Crystal record: Cu2ZnY2Se5 (Cm)

This crystal was modelled from Cu2CdIn2Se5 (Cm; itself a constructed crystal) by replacing Cd by Zn, then replacing In by Y.

How was it computed?
Structure relaxed by r2SCAN in our DFT code. Also run on that structure: the hybrid HSE06 (VASP). Relaxed separately: PBEsol (our DFT code).

Computing times, on virtual CPUs of a shared AMD EPYC server
Method | k-points | One run
r2SCAN (our DFT code) | 6×4×6 | 3.4 min on 1 CPU
PBEsol (our DFT code) | 6×4×6 | 1.9 min on 1 CPU
r2SCAN+SOC (our DFT code) | 6×4×6 | 2.9 min on 4 CPUs
HSE06 (VASP) | 3×3×3 | not given
r2SCANh (our DFT code) | 4×3×4 | 1.9 min on 4 CPUs
One run is the wall time to compute the 10-atom cell from scratch, at fixed geometry with those k-points, plus any analysis of its bands, orbitals and charges, which differs between methods. Semilocal runs correct the energies, forces and stresses of r2SCANh (our DFT code) for a coarse k-mesh, and a single run's time leaves them out.

An atom moved by 0.8 Å as the cell relaxed, so its bonds may not be those that it was built with. A review of the runs doubts the band gap and volume per atom from r2SCANh (our DFT code), as this method may have relaxed the cell to another structure than the given one.

What does the calculation predict?
Property | Method and value
Band gap (eV) | r2SCAN gives 1.42, HSE06 gives 2.09, PBEsol gives 0.94
Formation energy (eV/atom) | r2SCAN gives −1.122, PBEsol gives −0.924
Volume per atom (Å³) | r2SCAN gives 24.83, PBEsol gives 23.66
Harmonic-mean electron mass (m_e) | r2SCAN gives 0.272, PBEsol gives 0.282

In r2SCAN the gap is nearly direct; the valence edge is mainly Cu d and Se p. OptPBE-vdW in the program VASP has no result, as its relaxation didn't settle in 14 steps.

What is known of its stability?
At 0 K, r2SCAN finds no imaginary vibration at the zone centre, though PBEsol finds a vibration that is very soft or unstable.

Where are the atoms?
data_Cu2ZnY2Se5
_symmetry_space_group_name_H-M 'Cm'
_symmetry_Int_Tables_number 8
_cell_length_a 20.221
_cell_length_b 4.234
_cell_length_c 5.934
_cell_angle_alpha 90
_cell_angle_beta 102.13
_cell_angle_gamma 90
loop_
_atom_site_label
_atom_site_fract_x
_atom_site_fract_y
_atom_site_fract_z
Cu1 0.9915 0 0.0169
Cu2 0.1939 0 0.1425
Se1 0.0943 0 0.3209
Se2 0.2798 0 0.5185
Se3 0.477 0 0.8033
Se4 0.7065 0 0.9606
Se5 0.9033 0 0.2403
Zn1 0.3932 0 0.4349
Y1 0.5928 0 0.6139
Y2 0.8269 0 0.7971